Relaxed structures: P-6m2 MoP(0001) on P63mc AlN(11-20)

6 cells of MoP(0001) on 2 of AlN(11-20), with [10-10] along [1-100]; the film is strained by +2.6% and −4.0% in the plane and +0.6% along its normal. The learned potential PET-MAD placed the film on the substrate, for up to three pairs of terminations. DFT then relaxed up to 6 Å on each side of the interface, with the rest of the substrate held and the rest of the film rigid, and the same atoms of each slab alone.

The interface (48 Al, 24 Mo, 48 N and 24 P atoms), relaxed in r2SCAN+rVV10:
144
Lattice="0 5.3721 0 -9.9436 0 0 0 0 43.2" pbc="T T F"
N -6.837 0.896 6.563
N -1.865 0.896 6.563
N -9.321 4.478 6.564
N -4.349 4.478 6.564
Al -5.074 0.734 6.734
Al -0.103 0.734 6.734
Al -7.559 4.64 6.731
Al -2.587 4.64 6.731
Al -7.456 1.804 8.046
Al -2.484 1.804 8.046
Al -4.971 3.568 8.045
Al 0.001 3.568 8.045
N -9.352 1.79 8.084
N -4.381 1.79 8.084
N -6.867 3.582 8.082
N -1.895 3.582 8.082
N -6.881 0.905 9.639
N -1.909 0.905 9.639
N -9.366 4.468 9.639
N -4.394 4.468 9.639
Al -4.981 0.891 9.658
Al -0.009 0.891 9.658
Al -7.466 4.482 9.657
Al -2.494 4.482 9.657
N -9.361 1.79 11.191
Al -7.466 1.794 11.194
N -4.389 1.79 11.191
Al -2.494 1.794 11.194
N -6.876 3.582 11.191
Al -4.98 3.579 11.193
N -1.904 3.582 11.191
Al -0.009 3.579 11.193
N -6.878 0.895 12.74
Al -4.98 0.895 12.74
N -1.906 0.895 12.74
Al -0.008 0.895 12.74
N -9.364 4.477 12.74
Al -7.466 4.477 12.74
N -4.392 4.477 12.74
Al -2.494 4.477 12.74
N -9.364 1.791 14.291
Al -7.466 1.791 14.291
N -4.392 1.791 14.291
Al -2.494 1.791 14.291
N -6.878 3.581 14.291
Al -4.98 3.581 14.291
N -1.906 3.581 14.291
Al -0.008 3.581 14.291
N -6.878 0.895 15.841
Al -4.98 0.895 15.841
N -1.906 0.895 15.841
Al -0.008 0.895 15.841
N -9.364 4.477 15.841
Al -7.466 4.477 15.841
N -4.392 4.477 15.841
Al -2.494 4.477 15.841
N -9.364 1.791 17.392
Al -7.466 1.791 17.392
N -4.392 1.791 17.392
Al -2.494 1.791 17.392
N -6.878 3.581 17.392
Al -4.98 3.581 17.392
N -1.906 3.581 17.392
Al -0.008 3.581 17.392
N -6.88 0.881 18.922
Al -4.977 0.893 18.949
Al -7.481 4.476 18.905
N -4.37 4.482 18.935
N -1.903 0.908 18.955
Al -0.009 0.905 18.961
N -9.382 4.475 18.952
Al -2.479 4.481 18.978
N -6.84 3.542 20.387
N -9.375 1.801 20.525
Al -7.476 1.784 20.461
N -4.381 1.791 20.502
Al -2.495 1.797 20.509
Al -4.948 3.581 20.474
Al -0.032 3.589 20.529
N -1.927 3.602 20.593
Al -7.421 4.469 21.848
N -6.841 0.831 21.94
N -9.307 4.527 22.002
Al -4.965 0.92 22.078
N -1.924 0.9 22.06
Al -0.039 0.91 22.112
N -4.428 4.49 22.051
Al -2.527 4.479 22.221
N -7.085 3.377 23.349
Al -5.232 3.647 23.529
Al -7.416 1.516 23.558
Al -2.518 1.771 23.596
N -4.466 1.872 23.631
Al -8.995 3.69 23.635
N -9.395 1.791 23.664
N -2.183 3.692 23.966
Mo -0.682 2.908 25.424
Mo -8.927 0.532 25.513
Mo -5.349 0.61 25.47
Mo -3.713 2.976 25.512
Mo -2.169 0.063 25.568
Mo -7.082 3.201 25.612
P -0.468 4.82 27.031
P -3.872 4.877 27.044
P -7.128 5.068 26.97
P -2.165 2.078 27.106
P -8.758 2.277 27.068
P -5.504 2.273 27.103
Mo -2.156 0.331 28.697
Mo -8.786 0.387 28.673
Mo -5.487 0.395 28.677
Mo -0.5 3.04 28.659
Mo -7.145 3.114 28.7
Mo -3.806 3.054 28.674
P -8.78 2.204 30.275
P -5.483 2.211 30.274
P -2.159 2.183 30.285
P -7.137 4.909 30.273
P -3.822 4.887 30.277
P -0.495 4.879 30.274
Mo -8.79 0.371 31.868
Mo -5.475 0.371 31.868
Mo -2.16 0.371 31.868
Mo -7.132 3.057 31.868
Mo -3.818 3.057 31.868
Mo -0.503 3.057 31.868
P -8.789 2.189 33.473
P -5.475 2.189 33.473
P -2.16 2.189 33.473
P -7.132 4.875 33.473
P -3.818 4.875 33.473
P -0.503 4.875 33.473
Mo -8.79 0.369 35.062
Mo -5.476 0.369 35.062
Mo -2.161 0.369 35.062
Mo -7.133 3.055 35.062
Mo -3.818 3.055 35.062
Mo -0.504 3.055 35.062
P -8.788 2.191 36.671
P -5.474 2.191 36.671
P -2.159 2.191 36.671
P -7.131 4.877 36.671
P -3.817 4.877 36.671
P -0.502 4.877 36.671

The strained slab of P-6m2 MoP(0001) alone (24 Mo and 24 P atoms), relaxed in r2SCAN+rVV10:
48
Lattice="0 5.3721 0 -9.9436 0 0 0 0 25.6" pbc="T T F"
Mo -8.791 0.379 7.278
Mo -5.477 0.379 7.278
Mo -2.162 0.379 7.278
Mo -7.135 3.065 7.278
Mo -3.82 3.065 7.278
Mo -0.506 3.065 7.278
P -8.792 2.234 8.682
P -5.478 2.234 8.682
P -2.163 2.234 8.683
P -7.134 4.92 8.682
P -3.82 4.92 8.682
P -0.505 4.92 8.682
Mo -8.792 0.401 10.362
Mo -5.477 0.4 10.362
Mo -2.163 0.401 10.363
Mo -7.135 3.087 10.362
Mo -3.82 3.087 10.362
Mo -0.505 3.087 10.363
P -8.792 2.226 11.947
P -5.477 2.226 11.947
P -2.163 2.226 11.947
P -7.135 4.912 11.947
P -3.82 4.912 11.947
P -0.505 4.912 11.947
Mo -8.792 0.396 13.552
Mo -5.477 0.396 13.552
Mo -2.163 0.396 13.552
Mo -7.135 3.082 13.552
Mo -3.82 3.082 13.552
Mo -0.505 3.082 13.552
P -8.792 2.214 15.158
P -5.477 2.214 15.158
P -2.163 2.214 15.158
P -7.134 4.9 15.158
P -3.82 4.9 15.158
P -0.505 4.9 15.158
Mo -8.792 0.394 16.747
Mo -5.478 0.394 16.747
Mo -2.163 0.394 16.747
Mo -7.135 3.08 16.747
Mo -3.821 3.08 16.747
Mo -0.506 3.08 16.747
P -8.791 2.216 18.356
P -5.476 2.216 18.356
P -2.162 2.216 18.356
P -7.133 4.902 18.356
P -3.819 4.902 18.356
P -0.504 4.902 18.356

The interface (48 Al, 24 Mo, 48 N and 24 P atoms), relaxed in r2SCAN+rVV10:
144
Lattice="0 5.3721 0 -9.9436 0 0 0 0 43.2" pbc="T T F"
N -6.837 0.896 6.625
N -1.865 0.896 6.625
N -9.321 4.478 6.626
N -4.349 4.478 6.626
Al -5.074 0.734 6.796
Al -0.103 0.734 6.796
Al -7.559 4.64 6.793
Al -2.587 4.64 6.793
N -9.352 1.79 8.146
Al -7.456 1.804 8.108
N -4.381 1.79 8.146
Al -2.484 1.804 8.108
N -6.867 3.582 8.144
Al -4.971 3.568 8.107
N -1.895 3.582 8.144
Al 0.001 3.568 8.107
N -6.881 0.905 9.701
Al -4.981 0.891 9.72
N -1.909 0.905 9.701
Al -0.009 0.891 9.72
N -9.366 4.468 9.701
Al -7.466 4.482 9.719
N -4.394 4.468 9.701
Al -2.494 4.482 9.719
N -9.361 1.79 11.254
Al -7.466 1.794 11.256
N -4.389 1.79 11.254
Al -2.494 1.794 11.256
N -6.876 3.582 11.253
Al -4.98 3.579 11.255
N -1.904 3.582 11.253
Al -0.009 3.579 11.255
N -6.878 0.895 12.802
Al -4.98 0.895 12.802
N -1.906 0.895 12.802
Al -0.008 0.895 12.802
N -9.364 4.477 12.802
Al -7.466 4.477 12.802
N -4.392 4.477 12.802
Al -2.494 4.477 12.802
N -9.364 1.791 14.353
Al -7.466 1.791 14.353
N -4.392 1.791 14.353
Al -2.494 1.791 14.353
N -6.878 3.581 14.353
Al -4.98 3.581 14.353
N -1.906 3.581 14.353
Al -0.008 3.581 14.353
N -6.878 0.895 15.904
Al -4.98 0.895 15.904
N -1.906 0.895 15.904
Al -0.008 0.895 15.904
N -9.364 4.477 15.904
Al -7.466 4.477 15.904
N -4.392 4.477 15.904
Al -2.494 4.477 15.904
N -9.364 1.791 17.454
Al -7.466 1.791 17.454
N -4.392 1.791 17.454
Al -2.494 1.791 17.454
N -6.878 3.581 17.454
Al -4.98 3.581 17.454
N -1.906 3.581 17.454
Al -0.008 3.581 17.454
N -6.856 0.899 19.017
Al -4.969 0.892 19.026
N -1.914 0.886 18.993
Al -0.01 0.883 18.964
N -9.349 4.479 18.987
Al -7.454 4.479 19.03
N -4.392 4.46 19.032
Al -2.49 4.468 19.008
N -9.342 1.799 20.434
Al -2.487 1.79 20.539
Al -9.906 3.579 20.543
Al -7.461 1.791 20.572
N -4.381 1.776 20.611
N -6.871 3.593 20.629
Al -4.981 3.566 20.595
N -1.878 3.571 20.553
Al -9.942 0.936 21.989
N -6.808 0.91 22.148
N -1.902 0.867 22.054
Al -2.479 4.472 22.084
N -9.324 4.563 22.056
Al -4.947 0.857 22.178
N -4.357 4.444 22.152
Al -7.438 4.52 22.202
N -9.317 1.995 23.244
Al -0.039 3.604 23.524
Al -2.332 1.731 23.633
Al -7.578 1.871 23.559
N -1.924 3.558 23.627
N -4.293 1.682 23.8
N -6.674 3.608 23.807
Al -4.732 3.578 23.767
P -2.837 3.956 25.276
P -4.607 1.347 25.535
P -6.504 3.96 25.549
P -1.299 1.248 25.621
P -7.904 1.266 25.729
P -9.605 4.037 25.737
Mo -6.238 2.21 27.146
Mo -2.998 2.2 27.084
Mo -1.443 4.832 27.137
Mo -4.72 4.877 27.087
Mo -9.636 2.154 27.191
Mo -7.932 4.842 27.214
P -4.635 1.278 28.724
P -1.378 1.305 28.728
P -9.667 4.006 28.747
P -3.08 4.004 28.705
P -7.943 1.338 28.761
P -6.277 4.013 28.771
Mo -9.642 2.179 30.339
Mo -6.287 2.182 30.334
Mo -3.014 2.184 30.318
Mo -7.971 4.865 30.34
Mo -4.646 4.861 30.345
Mo -1.384 4.864 30.324
P -7.976 1.323 31.936
P -4.662 1.323 31.936
P -1.347 1.323 31.936
P -9.634 4.009 31.936
P -6.319 4.009 31.936
P -3.005 4.009 31.936
Mo -9.634 2.187 33.52
Mo -6.32 2.187 33.52
Mo -3.005 2.187 33.52
Mo -7.977 4.873 33.52
Mo -4.662 4.873 33.52
Mo -1.348 4.873 33.52
P -7.976 1.324 35.191
P -4.662 1.324 35.191
P -1.347 1.324 35.191
P -9.634 4.01 35.191
P -6.319 4.01 35.191
P -3.005 4.01 35.191
Mo -9.633 2.16 36.625
Mo -6.318 2.16 36.625
Mo -3.004 2.16 36.625
Mo -7.976 4.846 36.625
Mo -4.661 4.846 36.625
Mo -1.347 4.846 36.625

The strained slab of P-6m2 MoP(0001) alone (24 Mo and 24 P atoms), relaxed in r2SCAN+rVV10:
48
Lattice="0 5.3721 0 -9.9436 0 0 0 0 25.6" pbc="T T F"
P -7.874 1.234 7.239
P -4.56 1.234 7.239
P -1.245 1.234 7.239
P -9.531 3.92 7.239
P -6.217 3.921 7.24
P -2.902 3.921 7.24
Mo -9.531 2.084 8.847
Mo -6.217 2.084 8.847
Mo -2.902 2.084 8.847
Mo -7.874 4.77 8.847
Mo -4.559 4.77 8.847
Mo -1.245 4.77 8.847
P -7.874 1.226 10.471
P -4.56 1.226 10.471
P -1.245 1.226 10.471
P -9.531 3.912 10.471
P -6.217 3.912 10.471
P -2.902 3.912 10.471
Mo -9.531 2.088 12.057
Mo -6.217 2.088 12.057
Mo -2.902 2.088 12.057
Mo -7.874 4.774 12.057
Mo -4.56 4.774 12.057
Mo -1.245 4.774 12.057
P -7.874 1.23 13.664
P -4.56 1.23 13.664
P -1.245 1.23 13.664
P -9.531 3.916 13.664
P -6.217 3.916 13.664
P -2.902 3.916 13.664
Mo -9.532 2.095 15.249
Mo -6.217 2.095 15.249
Mo -2.903 2.095 15.249
Mo -7.875 4.781 15.249
Mo -4.56 4.781 15.249
Mo -1.245 4.781 15.249
P -7.874 1.232 16.919
P -4.559 1.232 16.919
P -1.245 1.232 16.919
P -9.531 3.918 16.919
P -6.217 3.918 16.919
P -2.902 3.918 16.919
Mo -9.53 2.067 18.353
Mo -6.216 2.067 18.353
Mo -2.901 2.067 18.353
Mo -7.873 4.753 18.353
Mo -4.559 4.753 18.353
Mo -1.244 4.753 18.353
